Relaxed structures: Fm-3m ThN(100) on F-43m AlP(100)

9 cells of ThN(100) on 8 of AlP(100), with [01-1] along [001]; the film is strained by −0.2% and −0.2% in the plane and +0.4% along its normal. The learned potential PET-MAD placed the film on the substrate, for up to three pairs of terminations. DFT then relaxed up to 6 Å on each side of the interface, with the rest of the substrate held and the rest of the film rigid, and the same atoms of each slab alone.

The interface (56 Al, 45 N, 56 P and 45 Th atoms), relaxed in r2SCAN+rVV10:
202
Lattice="7.7267 7.7267 0 -7.7267 7.7267 0 0 0 43.2" pbc="T T F"
Al 1.935 1.935 7.027
P -1.929 3.616 6.998
P 1.932 4.116 6.999
Al -1.928 5.798 7.027
Al 5.799 5.798 7.027
P -5.792 7.479 6.998
P 1.934 7.479 6.998
P -1.931 7.98 6.999
P 5.796 7.98 6.999
Al 1.935 9.661 7.027
P -1.929 11.343 6.998
P 1.932 11.843 6.999
Al 0.001 0 8.407
Al -3.862 3.863 8.407
Al 0 3.86 8.409
Al 3.865 3.863 8.407
Al -3.864 7.724 8.409
Al 0.001 7.727 8.407
Al 3.863 7.724 8.409
Al 0 11.587 8.409
P 0.017 1.929 9.799
P -3.846 5.792 9.799
P -0.017 5.794 9.797
P 3.881 5.792 9.799
P -3.88 9.657 9.797
P 0.017 9.656 9.799
P 3.847 9.657 9.797
P -0.017 13.521 9.797
Al -1.932 1.931 11.149
Al -5.795 5.794 11.149
Al 1.932 5.794 11.149
Al -1.932 9.657 11.149
Al -1.929 5.796 11.174
Al -5.792 9.659 11.174
Al 1.934 9.659 11.174
Al -1.929 13.522 11.174
P -1.932 3.863 12.526
P 1.932 3.863 12.526
P -5.795 7.727 12.526
P -1.932 7.727 12.526
P 1.932 7.727 12.526
P 5.795 7.727 12.526
P -1.932 11.59 12.526
P 1.932 11.59 12.526
Al 0 0 13.892
Al -3.863 3.863 13.892
Al 0 3.863 13.892
Al 3.863 3.863 13.892
Al -3.863 7.727 13.892
Al 0 7.727 13.892
Al 3.863 7.727 13.892
Al 0 11.59 13.892
P 0 1.932 15.258
P -3.863 5.795 15.258
P 0 5.795 15.258
P 3.863 5.795 15.258
P -3.863 9.658 15.258
P 0 9.658 15.258
P 3.863 9.658 15.258
P 0 13.522 15.258
Al -1.932 1.932 16.624
Al 1.932 1.932 16.624
Al -5.795 5.795 16.624
Al -1.932 5.795 16.624
Al 1.932 5.795 16.624
Al 5.795 5.795 16.624
Al -1.932 9.658 16.624
Al 1.932 9.658 16.624
P -1.932 3.863 17.99
P 1.932 3.863 17.99
P -5.795 7.727 17.99
P -1.932 7.727 17.99
P 1.932 7.727 17.99
P 5.795 7.727 17.99
P -1.932 11.59 17.99
P 1.932 11.59 17.99
Al 0.005 3.908 19.344
Al -3.869 7.681 19.343
Al -3.877 3.929 19.354
Al 3.875 3.903 19.363
Al 0.013 7.663 19.354
Al 3.852 7.671 19.373
Al 0.011 11.647 19.373
Al -0.011 15.412 19.362
P -0.02 1.948 20.625
P -3.848 9.64 20.625
P 0.077 9.639 20.622
P 3.781 9.68 20.621
P -3.871 5.817 20.817
P 0.007 5.773 20.815
P 3.866 5.775 20.837
P -0.003 13.542 20.837
Al -2.027 2.107 21.878
Al -1.843 9.486 21.882
Al 1.929 1.929 21.953
Al 1.929 9.659 22.077
Al -1.932 5.797 22.205
Al 1.925 5.704 22.26
Al 5.796 5.798 22.302
Al -5.79 5.884 22.26
P 6.081 8.033 23.322
P -2.231 11.287 23.322
P -2.048 3.791 23.51
P -1.827 7.802 23.513
P 2.018 7.759 23.466
P 1.839 11.556 23.471
P 1.835 3.61 23.622
P -5.703 7.976 23.623
Al -0.29 2.232 24.044
Al -3.591 9.361 24.042
Al 4.212 6.985 24.254
Al -0.363 12.332 24.253
N -0.586 2.045 25.966
Th 4.377 4.434 25.976
N -3.301 9.549 25.965
Th -0.604 9.542 25.96
Th 4.439 9.779 25.958
Th -0.538 14.884 25.973
Th -0.61 4.594 26.114
Th -3.284 7.002 26.113
Th 1.92 1.934 26.246
Th 1.87 7.077 26.215
N 4.413 7.225 26.19
N -0.575 12.099 26.19
Th 1.966 12.244 26.219
N 1.915 9.658 26.431
N -3.29 4.56 26.451
N 1.852 4.661 26.491
N -5.744 6.933 26.492
N -0.598 7.035 26.452
N -0.661 9.657 28.447
N 4.495 9.664 28.445
N 4.523 4.555 28.542
N 7.038 7.041 28.539
N -0.656 4.523 28.562
N -3.236 7.071 28.562
N 1.927 7.096 28.65
Th -0.655 1.924 28.712
N 1.916 1.934 28.68
Th 4.528 7.102 28.696
Th -3.238 9.67 28.712
Th -0.693 12.22 28.697
N 1.907 12.226 28.651
Th -3.199 4.484 28.811
Th 1.941 4.488 28.814
Th -5.833 7.107 28.815
Th -0.694 7.11 28.811
Th 1.917 9.66 28.793
N -0.659 1.934 31.289
Th 1.917 1.934 31.289
N -3.234 4.509 31.289
Th -0.659 4.509 31.289
N 1.917 4.509 31.289
Th 4.492 4.509 31.289
N -5.81 7.085 31.289
Th -3.234 7.085 31.289
N -0.659 7.085 31.289
Th 1.917 7.085 31.289
N 4.492 7.085 31.289
Th 7.068 7.085 31.289
N -3.234 9.66 31.289
Th -0.659 9.66 31.289
N 1.917 9.66 31.289
Th 4.492 9.66 31.289
N -0.659 12.236 31.289
Th 1.917 12.236 31.289
Th -0.656 1.929 33.795
Th -3.231 4.505 33.795
Th 1.92 4.505 33.795
Th -5.807 7.08 33.795
Th -0.656 7.08 33.795
Th 4.496 7.08 33.795
Th -3.231 9.656 33.795
Th 1.92 9.656 33.795
Th -0.656 12.232 33.795
N 1.919 1.932 33.936
N -0.657 4.508 33.936
N 4.494 4.508 33.936
N -3.233 7.084 33.936
N 1.919 7.084 33.936
N 7.07 7.084 33.936
N -0.657 9.659 33.936
N 4.494 9.659 33.936
N 1.919 12.235 33.936
N -0.657 1.935 36.247
N -3.232 4.511 36.247
N 1.919 4.511 36.247
N -5.808 7.086 36.247
N -0.657 7.086 36.247
N 4.494 7.086 36.247
N -3.232 9.662 36.247
N 1.919 9.662 36.247
N -0.657 12.237 36.247
Th 1.922 1.928 36.319
Th -0.654 4.504 36.319
Th 4.497 4.504 36.319
Th -3.229 7.08 36.319
Th 1.922 7.08 36.319
Th 7.073 7.08 36.319
Th -0.654 9.655 36.319
Th 4.497 9.655 36.319
Th 1.922 12.231 36.319

The strained slab of Fm-3m ThN(100) alone (45 N and 45 Th atoms), relaxed in r2SCAN+rVV10:
90
Lattice="7.7267 7.7267 0 -7.7267 7.7267 0 0 0 24" pbc="T T F"
N -0.683 1.934 6.934
Th 1.892 1.937 6.935
N -3.262 4.514 6.942
Th -0.681 4.51 6.933
N 1.886 4.512 6.929
Th 4.467 4.512 6.939
N -5.832 7.086 6.939
Th -3.259 7.088 6.93
N -0.688 7.083 6.938
Th 1.894 7.085 6.936
N 4.467 7.09 6.928
Th 7.041 7.086 6.936
N -3.257 9.657 6.933
Th -0.684 9.663 6.934
N 1.894 9.667 6.936
Th 4.468 9.659 6.934
N -0.681 12.234 6.932
Th 1.89 12.237 6.931
N 1.891 1.933 9.321
N -0.685 4.512 9.317
N 4.468 4.51 9.328
N -3.26 7.085 9.312
N 1.89 7.087 9.324
N 7.045 7.087 9.322
N -0.684 9.661 9.319
N 4.467 9.664 9.319
N 1.893 12.237 9.314
Th -0.684 1.936 9.49
Th -3.259 4.511 9.491
Th 1.893 4.511 9.489
Th -5.836 7.087 9.491
Th -0.682 7.088 9.49
Th 4.467 7.086 9.489
Th -3.26 9.664 9.49
Th 1.892 9.661 9.49
Th -0.685 12.239 9.489
N -0.684 1.935 12
Th 1.892 1.935 12
N -3.259 4.51 12
Th -0.684 4.51 12
N 1.892 4.51 12
Th 4.468 4.51 12
N -5.835 7.086 12
Th -3.259 7.086 12
N -0.684 7.086 12
Th 1.892 7.086 12
N 4.468 7.086 12
Th 7.043 7.086 12
N -3.259 9.661 12
Th -0.684 9.661 12
N 1.892 9.661 12
Th 4.468 9.661 12
N -0.684 12.237 12
Th 1.892 12.237 12
Th -0.681 1.93 14.507
Th -3.256 4.506 14.507
Th 1.895 4.506 14.507
Th -5.832 7.081 14.507
Th -0.681 7.081 14.507
Th 4.471 7.081 14.507
Th -3.256 9.657 14.507
Th 1.895 9.657 14.507
Th -0.681 12.233 14.507
N 1.893 1.933 14.648
N -0.682 4.509 14.648
N 4.469 4.509 14.648
N -3.258 7.085 14.648
N 1.894 7.085 14.648
N 7.045 7.085 14.648
N -0.682 9.66 14.648
N 4.469 9.66 14.648
N 1.894 12.236 14.648
N -0.682 1.936 16.958
Th 1.897 1.929 17.03
N -3.257 4.512 16.958
Th -0.679 4.505 17.03
N 1.894 4.512 16.958
Th 4.472 4.505 17.03
N -5.833 7.087 16.958
Th -3.254 7.08 17.03
N -0.682 7.087 16.958
Th 1.897 7.08 17.03
N 4.469 7.087 16.958
Th 7.048 7.08 17.03
N -3.257 9.663 16.958
Th -0.679 9.656 17.03
N 1.894 9.663 16.958
Th 4.473 9.656 17.03
N -0.682 12.238 16.958
Th 1.897 12.232 17.03

The interface (56 Al, 45 N, 56 P and 45 Th atoms), relaxed in r2SCAN+rVV10:
202
Lattice="7.7267 7.7267 0 -7.7267 7.7267 0 0 0 44.8" pbc="T T F"
P -1.93 3.85 6.605
P -5.793 7.714 6.605
P 1.934 7.714 6.605
P -1.929 11.577 6.605
Al -3.37 3.862 8.297
Al -0.495 3.865 8.302
Al -7.234 7.725 8.297
Al -4.359 7.729 8.302
Al 0.493 7.725 8.297
Al 3.368 7.729 8.302
Al -3.37 11.589 8.297
Al -0.495 11.592 8.302
P 0.002 1.931 9.569
P -3.861 5.794 9.569
P -0.004 5.797 9.572
P 3.865 5.794 9.569
P -3.867 9.661 9.572
P 0.002 9.658 9.569
P 3.86 9.661 9.572
P -0.003 13.524 9.572
Al 1.933 5.763 10.948
Al -1.93 9.626 10.948
Al 5.796 9.626 10.948
Al 1.933 13.489 10.948
Al 1.932 1.963 10.953
Al -1.931 5.826 10.953
Al 5.795 5.826 10.953
Al 1.932 9.689 10.953
P -1.931 3.861 12.289
P 1.931 3.864 12.328
P -5.794 7.724 12.289
P -1.932 7.727 12.328
P 1.932 7.724 12.289
P 5.795 7.727 12.328
P -1.931 11.587 12.289
P 1.931 11.59 12.328
Al 0 0 13.669
Al -3.863 3.863 13.669
Al 0 3.863 13.669
Al 3.863 3.863 13.669
Al -3.863 7.727 13.669
Al 0 7.727 13.669
Al 3.863 7.727 13.669
Al 0 11.59 13.669
P 0 1.932 15.035
P -3.863 5.795 15.035
P 0 5.795 15.035
P 3.863 5.795 15.035
P -3.863 9.658 15.035
P 0 9.658 15.035
P 3.863 9.658 15.035
P 0 13.522 15.035
Al -1.932 1.932 16.401
Al 1.932 1.932 16.401
Al -5.795 5.795 16.401
Al -1.932 5.795 16.401
Al 1.932 5.795 16.401
Al 5.795 5.795 16.401
Al -1.932 9.658 16.401
Al 1.932 9.658 16.401
P -1.932 3.863 17.767
P 1.932 3.863 17.767
P -5.795 7.727 17.767
P -1.932 7.727 17.767
P 1.932 7.727 17.767
P 5.795 7.727 17.767
P -1.932 11.59 17.767
P 1.932 11.59 17.767
Al 0 0 19.133
Al -3.863 3.863 19.133
Al 0 3.863 19.133
Al 3.863 3.863 19.133
Al -3.863 7.727 19.133
Al 0 7.727 19.133
Al 3.863 7.727 19.133
Al 0 11.59 19.133
P -0.094 1.939 20.499
P -3.861 5.777 20.497
P -0.018 5.793 20.485
P 3.862 5.797 20.492
P -3.864 9.659 20.507
P 0.093 9.666 20.499
P 3.863 9.663 20.54
P 0.018 13.52 20.485
Al 1.848 1.931 21.808
Al 1.908 5.775 21.833
Al -1.848 9.659 21.808
Al -1.911 13.502 21.83
Al -5.788 5.811 21.865
Al -1.936 5.812 21.869
Al 1.98 9.675 21.968
Al 5.747 9.674 21.969
P 1.868 3.848 23.183
P -5.832 7.754 23.173
P -1.894 7.757 23.175
P -1.871 11.577 23.182
P 1.905 7.668 23.294
P 5.821 7.665 23.294
P -1.907 3.917 23.377
P 1.909 11.646 23.375
Al 3.862 6.829 24.214
Al -3.863 4.776 24.346
Al -3.864 8.393 24.407
Al -3.864 11.235 24.421
Al -0.046 7.475 24.691
Al 0.047 15.189 24.687
Al 0.092 3.968 24.783
Al -0.091 11.704 24.777
P 0.192 1.786 25.854
P -3.864 6.562 25.868
P -0.189 9.527 25.855
P 3.864 5.384 25.983
Th -6.336 7.953 28.01
Th -1.38 7.958 28.011
Th -1.238 2.823 28.119
Th 1.274 5.442 28.051
Th 1.251 10.551 28.121
Th -3.86 10.681 28.113
Th -1.273 13.168 28.053
Th 3.868 7.918 28.166
Th -3.857 5.301 28.269
N 3.864 10.48 28.342
N -1.249 5.382 28.447
N 1.396 7.899 28.447
N 6.334 7.894 28.447
N 1.261 13.106 28.448
N 1.44 3.043 28.501
N -3.86 8.229 28.461
N -1.438 10.769 28.503
N 3.882 5.477 28.679
N -1.287 2.837 30.538
N -6.417 7.99 30.491
N -1.302 7.992 30.491
N 1.295 10.564 30.538
N -3.859 5.409 30.644
N 1.263 5.435 30.6
N 3.867 8.014 30.557
N -3.86 10.584 30.6
N -1.255 13.162 30.606
Th 1.3 2.852 30.823
Th -1.265 5.426 30.841
Th -3.86 8.019 30.823
Th 1.258 7.992 30.821
Th 6.477 7.992 30.82
Th -1.294 10.578 30.824
Th 1.274 13.152 30.841
Th 3.867 5.432 30.902
Th 3.868 10.539 30.856
Th -1.283 2.847 33.368
N 1.292 2.847 33.368
Th -3.859 5.423 33.368
N -1.283 5.423 33.368
Th 1.292 5.423 33.368
N 3.868 5.423 33.368
Th -6.434 7.998 33.368
N -3.859 7.998 33.368
Th -1.283 7.998 33.368
N 1.292 7.998 33.368
Th 3.868 7.998 33.368
N 6.443 7.998 33.368
Th -3.859 10.574 33.368
N -1.283 10.574 33.368
Th 1.292 10.574 33.368
N 3.868 10.574 33.368
Th -1.283 13.149 33.368
N 1.292 13.149 33.368
Th 1.295 2.843 35.875
Th -1.28 5.418 35.875
Th 3.871 5.418 35.875
Th -3.856 7.994 35.875
Th 1.295 7.994 35.875
Th 6.446 7.994 35.875
Th -1.28 10.57 35.875
Th 3.871 10.569 35.875
Th 1.295 13.145 35.875
N -1.282 2.846 36.016
N -3.857 5.422 36.016
N 1.294 5.422 36.016
N -6.433 7.997 36.016
N -1.282 7.997 36.016
N 3.869 7.997 36.016
N -3.857 10.573 36.016
N 1.294 10.573 36.016
N -1.282 13.148 36.016
N 1.294 2.849 38.327
N -1.282 5.424 38.327
N 3.87 5.424 38.327
N -3.857 8 38.327
N 1.294 8 38.327
N 6.445 8 38.327
N -1.282 10.575 38.327
N 3.87 10.575 38.327
N 1.294 13.151 38.327
Th -1.279 2.842 38.398
Th -3.854 5.417 38.398
Th 1.297 5.417 38.398
Th -6.43 7.993 38.398
Th -1.279 7.993 38.398
Th 3.873 7.993 38.398
Th -3.854 10.569 38.398
Th 1.297 10.569 38.398
Th -1.279 13.144 38.398
